Relaxed structures: CsScS2O8

In CsScS2O8, every Sc atom was replaced by Y, La or Lu. Each began in the structure of CsScS2O8, and the atoms and the lattice relaxed within its symmetry.

CsScS2O8 (P-3m1), relaxed in PBEsol (our DFT code):
{"group": "P-3m1", "cell": {"a": 5.283, "c": 8.454}, "sites": [["Cs", "1a", 0, 0, 0], ["O", "2d", "1/3", "2/3", 0.1202], ["O", "6i", 0.1807, 0.3613, 0.3538], ["S", "2d", "1/3", "2/3", 0.2925], ["Sc", "1b", 0, 0, 0.5]]}

CsScS2O8 (P-3m1), relaxed in LDA (VASP):
{"group": "P-3m1", "cell": {"a": 5.231, "c": 8.061}, "sites": [["Cs", "1a", 0, 0, 0], ["O", "2d", "1/3", "2/3", 0.1041], ["O", "6i", 0.1804, 0.3608, 0.348], ["S", "2d", "1/3", "2/3", 0.2835], ["Sc", "1b", 0, 0, 0.5]]}

CsScS2O8 (P-3m1), relaxed in HSE06 (VASP):
{"group": "P-3m1", "cell": {"a": 5.271, "c": 8.662}, "sites": [["Cs", "1a", 0, 0, 0], ["O", "2d", "1/3", "2/3", 0.1322], ["O", "6i", 0.1826, 0.3652, 0.3571], ["S", "2d", "1/3", "2/3", 0.2981], ["Sc", "1b", 0, 0, 0.5]]}

CsYS2O8 (P-3m1), relaxed in PBEsol (our DFT code):
{"group": "P-3m1", "cell": {"a": 5.455, "c": 8.553}, "sites": [["Cs", "1a", 0, 0, 0], ["O", "2d", "1/3", "2/3", 0.1101], ["O", "6i", 0.1856, 0.3712, 0.3422], ["S", "2d", "1/3", "2/3", 0.2803], ["Y", "1b", 0, 0, 0.5]]}

CsYS2O8 (P-3m1), relaxed in LDA (VASP):
{"group": "P-3m1", "cell": {"a": 5.393, "c": 8.153}, "sites": [["Cs", "1a", 0, 0, 0], ["O", "2d", "1/3", "2/3", 0.0927], ["O", "6i", 0.1851, 0.3702, 0.3352], ["S", "2d", "1/3", "2/3", 0.2699], ["Y", "1b", 0, 0, 0.5]]}

CsYS2O8 (P-3m1), relaxed in r2SCAN+D3(BJ)-ATM (our DFT code):
{"group": "P-3m1", "cell": {"a": 5.454, "c": 8.476}, "sites": [["Cs", "1a", 0, 0, 0], ["O", "2d", "1/3", "2/3", 0.1071], ["O", "6i", 0.1864, 0.3729, 0.3401], ["S", "2d", "1/3", "2/3", 0.2778], ["Y", "1b", 0, 0, 0.5]]}

CsYS2O8 (P-3m1), relaxed in HSE06 (VASP):
{"group": "P-3m1", "cell": {"a": 5.447, "c": 8.729}, "sites": [["Cs", "1a", 0, 0, 0], ["O", "2d", "1/3", "2/3", 0.1217], ["O", "6i", 0.1875, 0.375, 0.3459], ["S", "2d", "1/3", "2/3", 0.2862], ["Y", "1b", 0, 0, 0.5]]}

CsLaS2O8 (P-3m1), relaxed in PBEsol (our DFT code):
{"group": "P-3m1", "cell": {"a": 5.622, "c": 8.67}, "sites": [["Cs", "1a", 0, 0, 0], ["La", "1b", 0, 0, 0.5], ["O", "2d", "1/3", "2/3", 0.0995], ["O", "6i", 0.1898, 0.3796, 0.3295], ["S", "2d", "1/3", "2/3", 0.2673]]}

CsLaS2O8 (P-3m1), relaxed in LDA (VASP):
{"group": "P-3m1", "cell": {"a": 5.548, "c": 8.268}, "sites": [["Cs", "1a", 0, 0, 0], ["La", "1b", 0, 0, 0.5], ["O", "2d", "1/3", "2/3", 0.0807], ["O", "6i", 0.1891, 0.3781, 0.321], ["S", "2d", "1/3", "2/3", 0.2554]]}

CsLaS2O8 (P-3m1), relaxed in r2SCAN+D3(BJ)-ATM (our DFT code):
{"group": "P-3m1", "cell": {"a": 5.623, "c": 8.588}, "sites": [["Cs", "1a", 0, 0, 0], ["La", "1b", 0, 0, 0.5], ["O", "2d", "1/3", "2/3", 0.0951], ["O", "6i", 0.1907, 0.3814, 0.3262], ["S", "2d", "1/3", "2/3", 0.2635]]}

CsLaS2O8 (P-3m1), relaxed in HSE06 (VASP):
{"group": "P-3m1", "cell": {"a": 5.622, "c": 8.853}, "sites": [["Cs", "1a", 0, 0, 0], ["La", "1b", 0, 0, 0.5], ["O", "2d", "1/3", "2/3", 0.1115], ["O", "6i", 0.1919, 0.3838, 0.3335], ["S", "2d", "1/3", "2/3", 0.2736]]}

CsLuS2O8 (P-3m1), relaxed in PBEsol (our DFT code):
{"group": "P-3m1", "cell": {"a": 5.401, "c": 8.533}, "sites": [["Cs", "1a", 0, 0, 0], ["Lu", "1b", 0, 0, 0.5], ["O", "2d", "1/3", "2/3", 0.1132], ["O", "6i", 0.1841, 0.3682, 0.3455], ["S", "2d", "1/3", "2/3", 0.2838]]}

CsLuS2O8 (P-3m1), relaxed in LDA (VASP):
{"group": "P-3m1", "cell": {"a": 5.345, "c": 8.133}, "sites": [["Cs", "1a", 0, 0, 0], ["Lu", "1b", 0, 0, 0.5], ["O", "2d", "1/3", "2/3", 0.0961], ["O", "6i", 0.1837, 0.3675, 0.3387], ["S", "2d", "1/3", "2/3", 0.2737]]}

CsLuS2O8 (P-3m1), relaxed in r2SCAN+D3(BJ)-ATM (our DFT code):
{"group": "P-3m1", "cell": {"a": 5.396, "c": 8.453}, "sites": [["Cs", "1a", 0, 0, 0], ["Lu", "1b", 0, 0, 0.5], ["O", "2d", "1/3", "2/3", 0.1107], ["O", "6i", 0.1849, 0.3697, 0.344], ["S", "2d", "1/3", "2/3", 0.2819]]}

CsLuS2O8 (P-3m1), relaxed in HSE06 (VASP):
{"group": "P-3m1", "cell": {"a": 5.406, "c": 8.727}, "sites": [["Cs", "1a", 0, 0, 0], ["Lu", "1b", 0, 0, 0.5], ["O", "2d", "1/3", "2/3", 0.1243], ["O", "6i", 0.1864, 0.3728, 0.3482], ["S", "2d", "1/3", "2/3", 0.2888]]}

CsYS2O8 (P-3m1), held on the lattice of CsScS2O8, relaxed in r2SCAN (our DFT code):
{"group": "P-3m1", "cell": {"a": 5.288, "c": 8.489}, "sites": [["Cs", "1a", 0, 0, 0], ["O", "2d", "1/3", "2/3", 0.0986], ["O", "6i", 0.1827, 0.3654, 0.3316], ["S", "2d", "1/3", "2/3", 0.2688], ["Y", "1b", 0, 0, 0.5]]}

CsYS2O8 (P-3m1), held on the lattice of CsScS2O8, relaxed in PBEsol (our DFT code):
{"group": "P-3m1", "cell": {"a": 5.283, "c": 8.456}, "sites": [["Cs", "1a", 0, 0, 0], ["O", "2d", "1/3", "2/3", 0.0964], ["O", "6i", 0.1817, 0.3635, 0.3316], ["S", "2d", "1/3", "2/3", 0.2682], ["Y", "1b", 0, 0, 0.5]]}

CsYS2O8 (P-3m1), held on the lattice of CsScS2O8, relaxed in LDA (VASP):
{"group": "P-3m1", "cell": {"a": 5.231, "c": 8.061}, "sites": [["Cs", "1a", 0, 0, 0], ["O", "2d", "1/3", "2/3", 0.0794], ["O", "6i", 0.1816, 0.3632, 0.3251], ["S", "2d", "1/3", "2/3", 0.2583], ["Y", "1b", 0, 0, 0.5]]}

CsYS2O8 (P-3m1), held on the lattice of CsScS2O8, relaxed in r2SCAN+D3(BJ)-ATM (our DFT code):
{"group": "P-3m1", "cell": {"a": 5.277, "c": 8.388}, "sites": [["Cs", "1a", 0, 0, 0], ["O", "2d", "1/3", "2/3", 0.0939], ["O", "6i", 0.1826, 0.3651, 0.3297], ["S", "2d", "1/3", "2/3", 0.266], ["Y", "1b", 0, 0, 0.5]]}

CsYS2O8 (P-3m1), held on the lattice of CsScS2O8, relaxed in HSE06 (VASP):
{"group": "P-3m1", "cell": {"a": 5.271, "c": 8.662}, "sites": [["Cs", "1a", 0, 0, 0], ["O", "2d", "1/3", "2/3", 0.1097], ["O", "6i", 0.1835, 0.3671, 0.3359], ["S", "2d", "1/3", "2/3", 0.2751], ["Y", "1b", 0, 0, 0.5]]}
